Relaxed structures: Im-3m Fe(110) on Fm-3m Mg2Sn(111)

10 cells of Fe(110) on 3 of Mg2Sn(111), with [1-13] along [10-1]; the film is strained by +2.2% and +0.1% in the plane and −1.3% along its normal. The learned potential PET-MAD placed the film on the substrate, for up to three pairs of terminations. DFT then relaxed up to 6 Å on each side of the interface, with the rest of the substrate held and the rest of the film rigid, and the same atoms of each slab alone.

The interface (Fe60Mg36Sn18), relaxed in r2SCAN+rVV10:
114
Lattice="4.7641 0 0 -2.382 12.3774 0 0 0 46.08" pbc="T T F"
Mg 0.002 -0.001 6.749
Mg 2.384 4.125 6.749
Mg 0.002 8.251 6.749
Sn 2.382 1.374 7.399
Sn 0 5.5 7.399
Sn 2.382 9.625 7.399
Mg 0.003 2.749 8.487
Mg 2.385 6.875 8.487
Mg 0.003 11 8.487
Mg 2.385 1.374 10.371
Mg 0.003 5.5 10.371
Mg 2.385 9.626 10.371
Sn 0 2.751 11.377
Sn 2.382 6.876 11.377
Sn 0 11.002 11.377
Mg 0 0 12.35
Mg 2.382 4.126 12.35
Mg 0 8.252 12.35
Mg 0 2.751 14.294
Mg 2.382 6.876 14.294
Mg 0 11.002 14.294
Sn 0 0 15.267
Sn 2.382 4.126 15.267
Sn 0 8.252 15.267
Mg 2.382 1.375 16.239
Mg 0 5.501 16.239
Mg 2.382 9.627 16.239
Mg 0 0 18.184
Mg 2.382 4.126 18.184
Mg 0 8.252 18.184
Sn 2.382 1.375 19.157
Sn 0 5.501 19.157
Sn 2.382 9.627 19.157
Mg 0 2.751 20.129
Mg 2.382 6.876 20.129
Mg 0 11.002 20.129
Mg 2.382 1.375 22.074
Mg 0 5.501 22.074
Mg 2.382 9.627 22.074
Sn 0 2.751 23.047
Sn 2.382 6.876 23.047
Sn 0 11.002 23.047
Mg 0.019 8.251 24.049
Mg 2.357 4.13 24.055
Mg 2.375 12.375 24.093
Mg 2.479 6.887 25.949
Mg -0.045 10.995 25.927
Mg -0.151 2.759 25.956
Sn 4.491 0.023 27.124
Sn 2.344 4.153 27.088
Sn 0.214 8.233 27.056
Mg 2.082 1.408 27.267
Mg -0.037 5.494 27.33
Mg 2.573 9.64 27.332
Fe 0.968 3.554 29.441
Fe -0.218 9.739 29.426
Fe 0.542 1.096 29.527
Fe 3.184 2.36 29.482
Fe 1.494 6.043 29.454
Fe -0.727 7.25 29.472
Fe 0.289 12.219 29.459
Fe 3.599 4.792 29.578
Fe 1.895 8.495 29.559
Fe 2.443 11.007 29.569
Fe 3.968 0.469 31.494
Fe 1.834 1.713 31.481
Fe -0.31 2.949 31.488
Fe 2.282 4.172 31.504
Fe 0.16 5.423 31.492
Fe 2.766 6.654 31.489
Fe 0.609 7.88 31.498
Fe -1.515 9.137 31.488
Fe 1.094 10.359 31.483
Fe -1.017 11.617 31.494
Fe 0.515 1.089 33.486
Fe 3.132 2.324 33.486
Fe 0.983 3.561 33.496
Fe 3.607 4.802 33.489
Fe 1.46 6.037 33.49
Fe -0.688 7.277 33.491
Fe 1.936 8.515 33.488
Fe -0.208 9.75 33.486
Fe 2.413 10.991 33.485
Fe 0.275 12.226 33.492
Fe 3.962 0.469 35.478
Fe 1.818 1.707 35.478
Fe -0.325 2.944 35.478
Fe 2.295 4.182 35.478
Fe 0.151 5.42 35.478
Fe 2.771 6.658 35.478
Fe 0.627 7.895 35.478
Fe -1.516 9.133 35.478
Fe 1.104 10.371 35.478
Fe -1.04 11.609 35.478
Fe 0.508 1.088 37.471
Fe 3.129 2.325 37.471
Fe 0.985 3.563 37.471
Fe 3.605 4.801 37.471
Fe 1.461 6.039 37.471
Fe -0.683 7.276 37.471
Fe 1.938 8.514 37.471
Fe -0.206 9.752 37.471
Fe 2.414 10.99 37.471
Fe 0.27 12.227 37.471
Fe 3.962 0.469 39.464
Fe 1.818 1.707 39.464
Fe -0.325 2.944 39.464
Fe 2.295 4.182 39.464
Fe 0.151 5.42 39.464
Fe 2.771 6.658 39.464
Fe 0.627 7.895 39.464
Fe -1.516 9.133 39.464
Fe 1.104 10.371 39.464
Fe -1.04 11.609 39.464

The strained slab of Im-3m Fe(110) alone (Fe60), relaxed in r2SCAN+rVV10:
60
Lattice="4.7641 0 0 -2.382 12.3774 0 0 0 23.04" pbc="T T F"
Fe 0.478 1.084 6.558
Fe 3.098 2.322 6.558
Fe 0.954 3.56 6.558
Fe 3.574 4.798 6.558
Fe 1.43 6.035 6.558
Fe -0.714 7.273 6.558
Fe 1.907 8.511 6.558
Fe -0.237 9.748 6.558
Fe 2.383 10.986 6.558
Fe 0.239 12.224 6.558
Fe 3.931 0.465 8.523
Fe 1.788 1.703 8.523
Fe -0.356 2.941 8.523
Fe 2.264 4.179 8.523
Fe 0.12 5.416 8.523
Fe 2.74 6.654 8.523
Fe 0.597 7.892 8.523
Fe -1.547 9.13 8.523
Fe 1.073 10.367 8.523
Fe -1.071 11.605 8.523
Fe 0.477 1.084 10.523
Fe 3.098 2.322 10.523
Fe 0.954 3.56 10.523
Fe 3.574 4.798 10.523
Fe 1.43 6.035 10.523
Fe -0.714 7.273 10.523
Fe 1.907 8.511 10.523
Fe -0.237 9.748 10.523
Fe 2.383 10.986 10.523
Fe 0.239 12.224 10.523
Fe 3.931 0.465 12.517
Fe 1.788 1.703 12.517
Fe -0.356 2.941 12.517
Fe 2.264 4.179 12.517
Fe 0.12 5.416 12.517
Fe 2.74 6.654 12.517
Fe 0.597 7.892 12.517
Fe -1.547 9.13 12.517
Fe 1.073 10.367 12.517
Fe -1.071 11.605 12.517
Fe 0.477 1.084 14.51
Fe 3.098 2.322 14.51
Fe 0.954 3.56 14.51
Fe 3.574 4.798 14.51
Fe 1.43 6.035 14.51
Fe -0.714 7.273 14.51
Fe 1.907 8.511 14.51
Fe -0.237 9.748 14.51
Fe 2.383 10.986 14.51
Fe 0.239 12.224 14.51
Fe 3.931 0.465 16.503
Fe 1.788 1.703 16.503
Fe -0.356 2.941 16.503
Fe 2.264 4.179 16.503
Fe 0.12 5.416 16.503
Fe 2.74 6.654 16.503
Fe 0.597 7.892 16.503
Fe -1.547 9.13 16.503
Fe 1.073 10.367 16.503
Fe -1.071 11.605 16.503
